Relaxed surfaces of MoNCl (R3m)

Miller indices refer to the conventional cell with roughly a = 3.0 Å, c = 16.3 Å. A slab's termination, or an adsorbate's site, needn't be the most stable one. Unless it was free, the lattice is the bulk crystal's, which may come from another functional.

A (0001) slab (3 Cl, 3 Mo and 3 N atoms), relaxed in r2SCAN+rVV10 with the first 3 atoms held:
9
Lattice="3.0264 0 0 -1.5132 2.6209 0 0 0 28.5064" pbc="T T F"
N 0 1.747 12.843
Mo 1.513 0.874 13.826
Cl 0 1.747 15.663
N 0 0 7.261
Mo 0 1.747 8.217
Cl 0 0 10.073
N 1.513 0.874 18.419
Mo 0 0 19.382
Cl 1.513 0.874 21.253

A (10-11) slab (6 Cl, 6 Mo and 6 N atoms), relaxed in r2SCAN+rVV10 with the first 6 atoms held:
18
Lattice="3.0264 0 0 -1.5132 5.6216 0 0 0 28.674" pbc="T T F"
Cl 1.513 2.439 12.468
N 0 5.275 12.906
Mo 0 0.76 13.617
Cl 0 2.846 15.057
N 0 0.061 15.496
Mo 1.513 1.168 16.206
Cl 1.513 0.38 7.241
N 0 3.304 7.86
Mo 1.513 4.289 8.278
Cl 0 1.52 10.002
N 1.513 4.431 10.148
Mo 0 5.56 11.02
N 1.513 1.094 18.065
Cl 1.513 3.972 18.61
Mo 0 2.135 18.997
N 0 0.853 20.677
Mo 1.513 1.854 21.196
Cl 0 3.131 22.672
